Relaxed structures from a DFT study of these cases:
- tricarbonyl(trimethylenemethane)ruthenium adsorbed on a full inhibitor layer of 3-hexyne (bound by hexyne → C6H9* + H*; 2.6 per nm²) on bare C54-TiSi2(001)
- the reaction Ru(tmm)(CO)3 → Ru(tmm)(CO)2* + CO* (Ru(tmm)(CO)3 = tricarbonyl(trimethylenemethane)ruthenium) at a full inhibitor layer of 3-hexyne (bound by hexyne → C6H9* + H*; 2.6 per nm²) on bare C54-TiSi2(001)
- tricarbonyl(trimethylenemethane)ruthenium adsorbed on a full inhibitor layer of 3-hexyne (bound by hexyne → C6H9* + H*; 2.6 per nm²), less one molecule per cell, on bare C54-TiSi2(001)
- the reaction Ru(tmm)(CO)3 → Ru(tmm)(CO)2* + CO* (Ru(tmm)(CO)3 = tricarbonyl(trimethylenemethane)ruthenium) at a full inhibitor layer of 3-hexyne (bound by hexyne → C6H9* + H*; 2.6 per nm²), less one molecule per cell, on bare C54-TiSi2(001)

They can include metastable forms and reference structures, such as a clean host or a free molecule. Learned potentials proposed many of the starting structures, and made any amorphous part.

A slab (C31H46O3RuSi64Ti32), relaxed in r2SCAN+rVV10 with the first 48 atoms held:
177
Lattice="12.5473 0 0 -1.763 12.492 0 0 0 27.5" pbc="T T F"
Si 4.962 0.254 6
Ti 2.242 0.781 6
Si 12.07 1.307 6
Si 9.447 1.816 6
Ti 6.727 2.342 6
Si 4.008 2.869 6
Si 1.384 3.377 6
Ti 11.212 3.904 6
Si 8.493 4.43 6
Si 5.869 4.939 6
Ti 3.15 5.465 6
Si 0.43 5.992 6
Si 10.354 6.5 6
Ti 7.634 7.027 6
Si 4.915 7.553 6
Si 2.292 8.062 6
Ti -0.428 8.588 6
Si 9.4 9.115 6
Si 6.776 9.623 6
Ti 4.057 10.15 6
Si 1.338 10.676 6
Si -1.286 11.184 6
Ti 8.542 11.711 6
Si 5.822 12.238 6
Ti 0 0 8.127
Si 9.828 0.527 8.127
Si 7.204 1.035 8.127
Ti 4.485 1.562 8.127
Si 1.765 2.088 8.127
Si 11.689 2.596 8.127
Ti 8.97 3.123 8.127
Si 6.25 3.65 8.127
Si 3.627 4.158 8.127
Ti 0.907 4.684 8.127
Si 10.735 5.211 8.127
Si 8.112 5.719 8.127
Ti 5.392 6.246 8.127
Si 2.673 6.773 8.127
Si 0.049 7.281 8.127
Ti 9.877 7.808 8.127
Si 7.158 8.334 8.127
Si 4.534 8.842 8.127
Ti 1.815 9.369 8.127
Si -0.905 9.896 8.127
Si 9.019 10.404 8.127
Ti 6.299 10.931 8.127
Si 3.58 11.457 8.127
Si 0.956 11.965 8.127
Si 3.518 0.515 10.244
Si 9.918 4.182 10.243
Si 1.811 5.713 10.238
Ti 3.603 7.793 10.243
Si 10.826 8.865 10.219
Ti 0.024 10.926 10.241
Ti 6.261 0.027 10.327
Si 0.887 1.009 10.261
Ti 10.758 1.56 10.262
Si 8.003 2.139 10.317
Si 5.395 2.617 10.329
Ti 2.665 3.129 10.276
Si 0.006 3.659 10.257
Ti 7.189 4.69 10.342
Si 4.427 5.196 10.264
Ti -0.84 6.242 10.26
Si 8.964 6.78 10.301
Si 6.362 7.231 10.324
Si 0.933 8.342 10.271
Ti 8.091 9.337 10.298
Si 5.385 9.876 10.28
Si 2.774 10.355 10.304
Si 9.839 11.479 10.286
Si 7.21 11.963 10.296
Si 3.002 1.673 12.325
Si 10.414 3.04 12.308
Si 3.943 6.388 12.316
Si 11.326 7.744 12.295
Si 11.006 0.26 12.418
Ti 8.416 0.804 12.449
Ti 0.383 2.253 12.363
Si 2.162 4.493 12.412
Si -0.287 4.811 12.38
Ti 9.669 5.59 12.414
Ti 1.405 7.053 12.383
Si 8.927 8.134 12.425
Si 0.41 9.615 12.363
Ti 10.411 10.207 12.393
Si 7.752 10.646 12.424
Si 4.934 11.138 12.376
Ti 2.23 11.636 12.434
Si -0.345 12.224 12.361
Si 5.405 1.206 12.487
Si 8.053 3.53 12.458
Ti 4.643 3.781 12.514
Si 6.277 5.845 12.455
Ti 5.968 8.582 12.476
Si 3.403 8.986 12.475
H 5.642 11.996 13.543
H 6.964 9.853 13.578
H 4.953 0.081 13.651
C 12.3 0.665 13.739
H 3.056 4.034 13.693
C 8.436 6.867 13.734
C 2.048 8.652 13.745
C 7.464 2.387 13.772
C 6.016 2.317 13.877
C 6.993 6.847 13.873
C 1.444 9.988 13.862
C -1.44 11.816 13.851
H 9.094 1.023 14.338
H 0.057 2.72 14.41
H 10.332 6.031 14.394
H 1.698 6.594 14.419
C 10.796 10.809 14.745
C 1.779 11.003 14.741
C -0.145 1.69 14.837
C 8.398 1.823 14.804
C 5.205 2.91 14.819
C 9.424 6.559 14.834
H 5.137 7.257 14.802
C 6.197 7.509 14.788
C 1.909 7.628 14.844
H -1.077 9.961 14.833
H 4.178 2.558 14.895
H 1.083 11.828 14.866
H 9.157 2.552 15.115
H 9.903 7.463 15.238
H 11.439 1.855 15.336
H 2.866 7.456 15.349
H 1.945 1.493 15.382
H -0.181 7.875 15.359
H 3.648 10.201 15.438
H 8.581 4.705 15.538
H 8.962 11.652 15.484
H 6.619 4.304 15.613
H 7.013 0.419 15.694
C 0.961 1.401 15.85
C 0.797 7.939 15.844
H 7.734 8.632 15.769
C 2.84 10.848 15.793
C 9.754 10.971 15.812
C 5.663 3.859 15.88
O 0.289 4.695 15.938
C 6.699 8.331 15.934
C 7.767 1.141 16.01
H 4.941 4.672 15.995
C 8.922 5.655 15.951
H 6.099 9.236 16.065
H 9.293 10.013 16.057
H 3.264 11.816 16.063
H 0.876 0.389 16.244
H 0.906 8.946 16.244
H 8.092 6.108 16.493
H 8.527 0.609 16.587
H 7.29 1.87 16.664
H 0.913 2.096 16.687
H 9.727 5.446 16.66
H 0.809 7.239 16.679
H 2.441 10.402 16.713
H 10.168 11.372 16.746
C 1.001 4.674 16.834
H 5.765 3.379 16.86
H 6.643 7.78 16.88
O 4.095 6.792 17.652
O 3.651 2.112 17.889
C 3.34 5.97 17.908
C 3.076 3.087 18.052
Ru 2.049 4.66 18.432
H -0.28 6.135 19.176
H -0.489 3.68 19.303
C 0.718 6.043 19.586
C 0.514 3.643 19.709
H 1.198 6.969 19.879
H 0.835 2.684 20.098
C 1.078 4.835 20.262
C 2.455 4.737 20.636
H 2.819 3.804 21.047
H 2.974 5.633 20.953

A slab (C31H46O3RuSi64Ti32), relaxed in r2SCAN+rVV10 with the first 48 atoms held:
177
Lattice="12.5473 0 0 -1.763 12.492 0 0 0 27.5" pbc="T T F"
Si 4.962 0.254 6
Ti 2.242 0.781 6
Si 12.07 1.307 6
Si 9.447 1.816 6
Ti 6.727 2.342 6
Si 4.008 2.869 6
Si 1.384 3.377 6
Ti 11.212 3.904 6
Si 8.493 4.43 6
Si 5.869 4.939 6
Ti 3.15 5.465 6
Si 0.43 5.992 6
Si 10.354 6.5 6
Ti 7.634 7.027 6
Si 4.915 7.553 6
Si 2.292 8.062 6
Ti -0.428 8.588 6
Si 9.4 9.115 6
Si 6.776 9.623 6
Ti 4.057 10.15 6
Si 1.338 10.676 6
Si -1.286 11.184 6
Ti 8.542 11.711 6
Si 5.822 12.238 6
Ti 0 0 8.127
Si 9.828 0.527 8.127
Si 7.204 1.035 8.127
Ti 4.485 1.562 8.127
Si 1.765 2.088 8.127
Si 11.689 2.596 8.127
Ti 8.97 3.123 8.127
Si 6.25 3.65 8.127
Si 3.627 4.158 8.127
Ti 0.907 4.684 8.127
Si 10.735 5.211 8.127
Si 8.112 5.719 8.127
Ti 5.392 6.246 8.127
Si 2.673 6.773 8.127
Si 0.049 7.281 8.127
Ti 9.877 7.808 8.127
Si 7.158 8.334 8.127
Si 4.534 8.842 8.127
Ti 1.815 9.369 8.127
Si -0.905 9.896 8.127
Si 9.019 10.404 8.127
Ti 6.299 10.931 8.127
Si 3.58 11.457 8.127
Si 0.956 11.965 8.127
Si 3.517 0.514 10.247
Si 9.918 4.182 10.242
Si 1.811 5.713 10.238
Ti 3.603 7.793 10.242
Si 10.826 8.863 10.218
Ti 0.024 10.925 10.241
Ti 6.261 0.027 10.327
Si 0.888 1.009 10.261
Ti 10.758 1.56 10.263
Si 8.001 2.139 10.317
Si 5.394 2.616 10.33
Ti 2.664 3.129 10.274
Si 0.006 3.658 10.257
Ti 7.188 4.69 10.343
Si 4.427 5.195 10.263
Ti -0.839 6.241 10.26
Si 8.964 6.779 10.3
Si 6.361 7.233 10.326
Si 0.931 8.342 10.27
Ti 8.091 9.34 10.303
Si 5.381 9.875 10.276
Si 2.772 10.357 10.306
Si 9.841 11.478 10.283
Si 7.213 11.966 10.289
Si 2.999 1.676 12.326
Si 10.411 3.041 12.307
Si 3.94 6.387 12.315
Si 11.327 7.742 12.295
Si 11.011 0.254 12.415
Ti 0.383 2.252 12.365
Si 2.162 4.49 12.413
Si -0.285 4.81 12.381
Ti 9.669 5.588 12.413
Ti 1.407 7.053 12.382
Si 8.929 8.125 12.422
Si 0.407 9.615 12.364
Ti 10.405 10.205 12.389
Si 7.728 10.661 12.419
Si 4.951 11.143 12.371
Ti 2.229 11.636 12.44
Si -0.347 12.222 12.363
Ti 8.418 0.801 12.45
Si 5.401 1.208 12.489
Si 8.049 3.528 12.457
Ti 4.644 3.782 12.513
Si 6.276 5.847 12.453
Ti 5.969 8.59 12.483
Si 3.397 8.989 12.468
H 5.627 12.015 13.549
H 6.984 9.846 13.589
H 4.935 0.093 13.659
C 12.299 0.662 13.74
H 3.056 4.035 13.693
C 8.435 6.861 13.735
C 2.046 8.652 13.743
C 7.463 2.383 13.771
C 6.015 2.318 13.88
C 6.992 6.847 13.872
C 1.444 9.987 13.86
C -1.444 11.812 13.852
H 9.093 1.021 14.341
H 0.057 2.717 14.41
H 10.333 6.038 14.4
H 1.707 6.595 14.423
C 10.792 10.804 14.745
C 1.784 11.005 14.737
C -0.15 1.688 14.837
C 8.401 1.826 14.804
C 5.205 2.913 14.821
C 9.422 6.559 14.839
H 5.134 7.255 14.797
C 6.194 7.508 14.786
C 1.909 7.631 14.845
H -1.084 9.954 14.829
H 4.176 2.565 14.893
H 1.085 11.826 14.872
H 9.162 2.557 15.106
H 9.893 7.466 15.246
H 11.432 1.857 15.331
H 1.936 1.478 15.392
H 2.866 7.468 15.356
H -0.185 7.854 15.355
H 3.659 10.205 15.425
H 8.584 4.702 15.538
H 8.969 11.661 15.495
H 6.625 4.294 15.63
H 7.009 0.439 15.71
C 0.791 7.94 15.841
H 7.729 8.622 15.779
C 2.846 10.842 15.788
C 9.751 10.965 15.814
C 0.949 1.399 15.856
C 5.662 3.857 15.887
O 0.259 4.698 15.932
C 6.693 8.323 15.938
C 7.774 1.153 16.018
H 4.947 4.677 15.998
C 8.921 5.652 15.954
H 9.277 10.01 16.045
H 6.094 9.229 16.071
H 3.265 11.808 16.071
H 0.884 8.954 16.225
H 0.853 0.391 16.26
H 8.089 6.101 16.494
H 8.532 0.615 16.59
H 7.31 1.89 16.673
H 0.903 2.102 16.687
H 9.726 5.444 16.663
H 0.812 7.252 16.686
H 2.45 10.38 16.701
C 0.973 4.673 16.826
H 10.17 11.347 16.754
H 5.751 3.374 16.866
H 6.632 7.767 16.881
O 4.082 6.78 17.654
O 3.624 2.107 17.902
C 3.321 5.964 17.909
C 3.048 3.082 18.058
Ru 2.021 4.658 18.425
H -0.311 6.135 19.148
H 12.024 3.681 19.277
C 0.684 6.044 19.567
C 0.477 3.644 19.691
H 1.162 6.97 19.862
H 0.794 2.686 20.084
C 1.038 4.836 20.247
C 2.411 4.737 20.631
H 2.771 3.804 21.047
H 2.929 5.633 20.952

A slab (C31H46O3RuSi64Ti32), relaxed in r2SCAN+rVV10 with the first 48 atoms held:
177
Lattice="12.5473 0 0 -1.763 12.492 0 0 0 27.5" pbc="T T F"
Si 4.962 0.254 6
Ti 2.242 0.781 6
Si 12.07 1.307 6
Si 9.447 1.816 6
Ti 6.727 2.342 6
Si 4.008 2.869 6
Si 1.384 3.377 6
Ti 11.212 3.904 6
Si 8.493 4.43 6
Si 5.869 4.939 6
Ti 3.15 5.465 6
Si 0.43 5.992 6
Si 10.354 6.5 6
Ti 7.634 7.027 6
Si 4.915 7.553 6
Si 2.292 8.062 6
Ti -0.428 8.588 6
Si 9.4 9.115 6
Si 6.776 9.623 6
Ti 4.057 10.15 6
Si 1.338 10.676 6
Si -1.286 11.184 6
Ti 8.542 11.711 6
Si 5.822 12.238 6
Ti 0 0 8.127
Si 9.828 0.527 8.127
Si 7.204 1.035 8.127
Ti 4.485 1.562 8.127
Si 1.765 2.088 8.127
Si 11.689 2.596 8.127
Ti 8.97 3.123 8.127
Si 6.25 3.65 8.127
Si 3.627 4.158 8.127
Ti 0.907 4.684 8.127
Si 10.735 5.211 8.127
Si 8.112 5.719 8.127
Ti 5.392 6.246 8.127
Si 2.673 6.773 8.127
Si 0.049 7.281 8.127
Ti 9.877 7.808 8.127
Si 7.158 8.334 8.127
Si 4.534 8.842 8.127
Ti 1.815 9.369 8.127
Si -0.905 9.896 8.127
Si 9.019 10.404 8.127
Ti 6.299 10.931 8.127
Si 3.58 11.457 8.127
Si 0.956 11.965 8.127
Si 3.51 0.526 10.224
Si 9.914 4.185 10.237
Ti -0.853 6.26 10.219
Ti 3.611 7.794 10.248
Si 10.843 8.846 10.214
Ti 0.023 10.926 10.233
Ti 6.266 0.022 10.314
Si 0.87 1.024 10.305
Ti 10.743 1.568 10.298
Si 8.002 2.129 10.307
Si 5.386 2.609 10.298
Ti 2.648 3.141 10.319
Si -0.006 3.666 10.286
Ti 7.182 4.692 10.344
Si 4.41 5.192 10.266
Si 1.814 5.697 10.274
Si 8.955 6.78 10.278
Si 6.355 7.244 10.312
Si 0.945 8.316 10.282
Ti 8.097 9.345 10.291
Si 5.386 9.871 10.262
Si 2.767 10.354 10.301
Si 9.843 11.476 10.275
Si 7.214 11.968 10.27
Si 3.053 1.653 12.294
Si 10.466 3.115 12.348
Si -0.32 4.951 12.315
Si 3.921 6.359 12.317
Si 11.342 7.703 12.298
Si -0.374 12.218 12.336
Ti 8.418 0.778 12.43
Si 8.063 3.485 12.424
Ti 9.598 5.588 12.38
Si 6.283 5.889 12.43
Ti 1.418 7.033 12.436
Si 8.931 8.12 12.385
Si 0.421 9.621 12.352
Ti 10.416 10.191 12.358
Si 7.714 10.683 12.385
Si 4.953 11.136 12.359
Ti 2.24 11.66 12.41
Si 11.017 0.234 12.462
Si 5.458 1.195 12.464
Ti 0.4 2.295 12.49
Ti 4.751 3.778 12.454
Ti 5.982 8.603 12.465
Si 3.408 9.027 12.454
Si 2.098 4.358 12.744
H 5.614 12.007 13.539
H 4.999 0.074 13.621
H 7.02 9.852 13.58
H 3.446 4.124 13.663
C 8.405 6.923 13.727
C 2.071 8.719 13.741
C 7.481 2.342 13.751
C 1.458 10.049 13.835
C -1.536 11.836 13.847
C 6.035 2.317 13.863
C 6.965 6.887 13.862
C 12.098 0.626 13.973
H 9.139 1.028 14.302
H 10.256 5.965 14.322
H 0.455 2.77 14.44
C 1.385 3.38 14.515
H 1.681 6.708 14.505
C 10.823 10.672 14.602
H -0.884 9.991 14.674
C 1.765 11.088 14.696
C 8.419 1.794 14.785
H 2.196 2.726 14.832
C 5.23 2.861 14.834
C 9.39 6.534 14.796
H 5.087 7.23 14.757
C 6.142 7.504 14.782
H 1.051 11.905 14.792
H 4.2 2.518 14.879
C 1.943 7.747 14.877
H 9.16 2.535 15.111
H 11.565 4.509 15.066
H 9.944 7.39 15.205
H 8.77 10.831 15.285
C 11.698 1.018 15.392
H 11.395 2.07 15.434
H 2.912 7.556 15.352
C 1.123 4.453 15.481
H 8.455 4.723 15.472
H -0.101 8.178 15.453
H 3.607 10.302 15.484
C -0.194 4.998 15.633
C 9.737 10.451 15.621
H 7.071 0.341 15.655
H 10.816 0.456 15.718
H -0.349 6.058 15.777
H 9.623 9.379 15.792
C 2.812 10.997 15.77
H 6.763 3.881 15.939
C 8.859 5.639 15.904
C 0.891 8.146 15.91
H 7.628 8.607 15.871
C 7.809 1.075 15.98
C 5.691 3.705 15.979
H 5.195 4.681 15.97
C 6.586 8.301 15.967
H 3.26 11.975 15.956
H 5.977 9.201 16.088
H 1.087 1.494 16.274
H 1.099 9.132 16.316
H -1.055 12.271 16.287
C 0.28 0.773 16.398
H 3.042 4.315 16.449
C 2.11 4.871 16.435
H 8.586 0.557 16.545
H 8.064 6.128 16.466
H 9.658 5.369 16.596
H 9.951 10.904 16.597
H 7.327 1.779 16.656
H 2.222 5.916 16.687
H 0.858 7.445 16.743
H 2.394 10.655 16.723
H 5.453 3.236 16.939
H 6.481 7.727 16.895
H -0.089 0.872 17.42
Ru 0.382 4.072 17.553
C 11.238 3.239 17.848
O 10.189 2.782 17.992
C 0.14 5.579 18.656
C 1.404 2.996 18.762
O -0.015 6.468 19.37
O 2.04 2.367 19.484

A slab (C24H40Si64Ti32), relaxed in r2SCAN+rVV10 with the first 48 atoms held:
160
Lattice="12.5473 0 0 -1.763 12.492 0 0 0 25" pbc="T T F"
Si 4.962 0.254 6
Ti 2.242 0.781 6
Si 12.07 1.307 6
Si 9.447 1.816 6
Ti 6.727 2.342 6
Si 4.008 2.869 6
Si 1.384 3.377 6
Ti 11.212 3.904 6
Si 8.493 4.43 6
Si 5.869 4.939 6
Ti 3.15 5.465 6
Si 0.43 5.992 6
Si 10.354 6.5 6
Ti 7.634 7.027 6
Si 4.915 7.553 6
Si 2.292 8.062 6
Ti -0.428 8.588 6
Si 9.4 9.115 6
Si 6.776 9.623 6
Ti 4.057 10.15 6
Si 1.338 10.676 6
Si -1.286 11.184 6
Ti 8.542 11.711 6
Si 5.822 12.238 6
Ti 0 0 8.127
Si 9.828 0.527 8.127
Si 7.204 1.035 8.127
Ti 4.485 1.562 8.127
Si 1.765 2.088 8.127
Si 11.689 2.596 8.127
Ti 8.97 3.123 8.127
Si 6.25 3.65 8.127
Si 3.627 4.158 8.127
Ti 0.907 4.684 8.127
Si 10.735 5.211 8.127
Si 8.112 5.719 8.127
Ti 5.392 6.246 8.127
Si 2.673 6.773 8.127
Si 0.049 7.281 8.127
Ti 9.877 7.808 8.127
Si 7.158 8.334 8.127
Si 4.534 8.842 8.127
Ti 1.815 9.369 8.127
Si -0.905 9.896 8.127
Si 9.019 10.404 8.127
Ti 6.299 10.931 8.127
Si 3.58 11.457 8.127
Si 0.956 11.965 8.127
Si 3.52 0.51 10.246
Si 9.915 4.184 10.243
Si 1.811 5.715 10.232
Ti 3.605 7.794 10.241
Si 10.826 8.865 10.224
Ti 0.023 10.925 10.244
Ti 6.261 0.026 10.327
Si 0.888 1.01 10.259
Ti 10.759 1.561 10.263
Si 8.001 2.139 10.319
Si 5.394 2.616 10.33
Ti 2.663 3.128 10.271
Si 0.003 3.662 10.256
Ti 7.189 4.69 10.345
Si 4.431 5.19 10.26
Ti -0.842 6.244 10.261
Si 8.964 6.782 10.301
Si 6.363 7.232 10.325
Si 0.929 8.343 10.269
Ti 8.091 9.342 10.304
Si 5.382 9.876 10.275
Si 2.771 10.359 10.304
Si 9.841 11.477 10.287
Si 7.214 11.966 10.291
Si 3.001 1.672 12.317
Si 10.401 3.036 12.304
Si 3.943 6.382 12.303
Si 11.325 7.742 12.3
Si 11.012 0.264 12.426
Ti 0.382 2.258 12.36
Si 2.16 4.493 12.403
Si -0.294 4.814 12.382
Ti 9.661 5.587 12.415
Ti 1.408 7.048 12.376
Si 8.927 8.133 12.427
Si 0.407 9.613 12.367
Ti 10.408 10.214 12.402
Si 7.735 10.661 12.423
Si 4.945 11.141 12.372
Ti 2.23 11.63 12.443
Si -0.347 12.227 12.363
Ti 8.415 0.802 12.452
Si 5.4 1.205 12.485
Si 8.04 3.526 12.467
Ti 4.643 3.781 12.511
Si 6.278 5.842 12.457
Ti 5.967 8.591 12.479
Si 3.391 8.997 12.464
H 5.627 12.009 13.547
H 6.978 9.849 13.587
H 4.941 0.084 13.661
H 3.052 4.038 13.682
C 8.427 6.875 13.736
C 2.059 8.634 13.748
C 12.296 0.686 13.751
C 7.451 2.376 13.779
C 6.001 2.317 13.883
C 6.984 6.854 13.869
C 1.442 9.964 13.874
C -1.433 11.84 13.866
H 9.082 1.01 14.343
H 0.063 2.764 14.355
H 10.308 6.008 14.399
H 1.748 6.549 14.35
C -0.129 1.743 14.818
C 8.386 1.81 14.811
C 5.174 2.878 14.828
C 9.403 6.543 14.838
H 5.125 7.275 14.784
C 6.186 7.525 14.776
C 1.927 7.576 14.812
H -1.05 9.991 14.849
C 10.823 10.838 14.77
C 1.769 10.976 14.757
H 4.143 2.53 14.854
H 1.072 11.8 14.881
H 9.144 2.539 15.124
H 1.952 1.385 15.286
H 11.467 1.929 15.332
H 2.879 7.393 15.327
H 9.892 7.435 15.258
H -0.16 7.896 15.283
H 8.494 4.709 15.495
H 3.629 10.163 15.464
H 9.008 11.696 15.537
H 6.976 0.429 15.696
C 1.003 1.506 15.814
H 6.598 4.136 15.825
C 0.794 7.803 15.809
H 7.726 8.631 15.771
C 2.823 10.813 15.815
C 9.791 10.997 15.847
C 8.87 5.634 15.935
C 6.684 8.348 15.924
C 7.753 1.125 16.014
C 5.588 3.756 15.965
H 6.099 9.264 16.04
H 4.915 4.614 16.052
H 9.318 10.042 16.081
H 3.253 11.777 16.091
H 0.827 0.604 16.401
H 0.952 8.714 16.386
H 1.102 2.353 16.496
H 8.054 6.104 16.484
H 0.717 6.962 16.501
H 8.504 0.565 16.574
H 9.661 5.38 16.643
H 7.305 1.858 16.685
H 2.413 10.367 16.73
H 10.222 11.374 16.784
H 5.547 3.224 16.923
H 6.61 7.805 16.874

A slab (C31H46O3RuSi64Ti32), relaxed in r2SCAN+rVV10 with the first 48 atoms held:
177
Lattice="12.5473 0 0 -1.763 12.492 0 0 0 27.5" pbc="T T F"
Si 4.962 0.254 6
Ti 2.242 0.781 6
Si 12.07 1.307 6
Si 9.447 1.816 6
Ti 6.727 2.342 6
Si 4.008 2.869 6
Si 1.384 3.377 6
Ti 11.212 3.904 6
Si 8.493 4.43 6
Si 5.869 4.939 6
Ti 3.15 5.465 6
Si 0.43 5.992 6
Si 10.354 6.5 6
Ti 7.634 7.027 6
Si 4.915 7.553 6
Si 2.292 8.062 6
Ti -0.428 8.588 6
Si 9.4 9.115 6
Si 6.776 9.623 6
Ti 4.057 10.15 6
Si 1.338 10.676 6
Si -1.286 11.184 6
Ti 8.542 11.711 6
Si 5.822 12.238 6
Ti 0 0 8.127
Si 9.828 0.527 8.127
Si 7.204 1.035 8.127
Ti 4.485 1.562 8.127
Si 1.765 2.088 8.127
Si 11.689 2.596 8.127
Ti 8.97 3.123 8.127
Si 6.25 3.65 8.127
Si 3.627 4.158 8.127
Ti 0.907 4.684 8.127
Si 10.735 5.211 8.127
Si 8.112 5.719 8.127
Ti 5.392 6.246 8.127
Si 2.673 6.773 8.127
Si 0.049 7.281 8.127
Ti 9.877 7.808 8.127
Si 7.158 8.334 8.127
Si 4.534 8.842 8.127
Ti 1.815 9.369 8.127
Si -0.905 9.896 8.127
Si 9.019 10.404 8.127
Ti 6.299 10.931 8.127
Si 3.58 11.457 8.127
Si 0.956 11.965 8.127
Si 9.923 4.185 10.235
Si 1.82 5.695 10.244
Ti -0.844 6.252 10.23
Ti 3.611 7.792 10.237
Si 10.836 8.852 10.21
Ti 0.017 10.932 10.233
Ti 6.255 0.027 10.324
Si 3.494 0.537 10.253
Si 0.873 1.032 10.322
Ti 10.738 1.578 10.307
Si 7.998 2.13 10.309
Si 5.395 2.612 10.319
Ti 2.669 3.126 10.275
Si 0.002 3.667 10.303
Ti 7.19 4.692 10.344
Si 4.435 5.185 10.251
Si 8.958 6.782 10.284
Si 6.359 7.243 10.317
Si 0.941 8.328 10.267
Ti 8.094 9.346 10.3
Si 5.382 9.875 10.266
Si 2.763 10.355 10.305
Si 9.843 11.481 10.278
Si 7.216 11.969 10.268
Si 3.948 6.369 12.291
Si 11.334 7.71 12.278
Si 0.416 9.61 12.34
Ti 8.418 0.773 12.432
Si 2.982 1.694 12.364
Si 10.457 3.141 12.358
Si 8.051 3.481 12.428
Si 2.191 4.438 12.448
Si -0.312 4.921 12.398
Ti 9.615 5.588 12.388
Si 6.3 5.877 12.433
Ti 1.418 7.034 12.384
Si 8.932 8.119 12.401
Ti 10.411 10.196 12.362
Si 7.697 10.693 12.391
Si 4.956 11.146 12.364
Ti 2.231 11.638 12.431
Si -0.354 12.21 12.353
Si 11.037 0.24 12.464
Si 5.389 1.21 12.479
Ti 0.401 2.328 12.53
Ti 4.707 3.792 12.483
Ti 5.98 8.603 12.478
Si 3.408 9.012 12.453
H 5.606 12.022 13.544
H 3.218 4.051 13.649
H 7.016 9.845 13.588
H 4.945 0.088 13.654
C 7.458 2.327 13.747
C 8.422 6.911 13.738
C 2.078 8.655 13.725
C 1.452 9.98 13.841
C -1.537 11.838 13.846
C 6.01 2.317 13.872
C 6.979 6.87 13.869
C 12.113 0.634 13.984
H 9.121 1.018 14.316
C 0.716 3.3 14.282
H 10.281 5.939 14.34
H 1.729 6.569 14.337
C 10.827 10.666 14.596
H -0.871 9.997 14.677
C 1.744 10.993 14.734
C 8.394 1.781 14.788
C 5.218 2.88 14.841
C 9.404 6.505 14.808
H 5.1 7.208 14.77
C 6.155 7.48 14.792
C 1.904 7.609 14.783
H 1.039 11.816 14.839
H 4.174 2.576 14.882
H 9.128 2.525 15.12
H 9.947 7.353 15.244
H -0.183 8.025 15.156
O 0.805 3.857 15.327
H 2.831 7.424 15.332
H 8.776 10.81 15.292
C 11.731 1.015 15.405
H 11.395 2.054 15.445
H 8.419 4.7 15.408
H 3.604 10.22 15.488
H 7.027 0.333 15.641
C 9.749 10.442 15.624
C 0.735 7.862 15.726
H 10.894 0.409 15.773
H 9.645 9.37 15.803
C 2.773 10.851 15.817
H 6.764 3.917 15.902
C 8.847 5.584 15.881
H 7.643 8.563 15.901
C 7.768 1.06 15.974
H 1.218 1.425 15.991
C 5.697 3.726 15.974
H 5.185 4.69 15.984
C 6.598 8.265 15.985
H 5.994 9.169 16.107
H 3.166 11.825 16.11
C 0.38 0.818 16.332
H -1.045 12.275 16.335
H 0.588 6.994 16.364
H 0.909 8.737 16.352
H 8.535 0.53 16.542
H 8.066 6.069 16.465
H 7.277 1.763 16.645
H 9.636 5.257 16.56
H 9.964 10.907 16.595
H 2.347 10.393 16.717
H 5.493 3.25 16.938
H 6.471 7.683 16.905
C 2.869 5.488 17.251
O 3.698 6.292 17.3
H 0.146 1.103 17.354
Ru 1.521 4.216 17.517
C 2.685 2.738 17.574
H 11.58 5.656 17.563
O 3.399 1.85 17.751
H 11.423 3.18 17.906
C -0.093 5.651 18.204
H 0.273 6.618 18.523
C -0.254 3.254 18.551
C 0.147 4.525 19.038
H -0.006 2.375 19.132
C 1.464 4.522 19.634
H 1.884 5.467 19.96
H 1.764 3.659 20.217
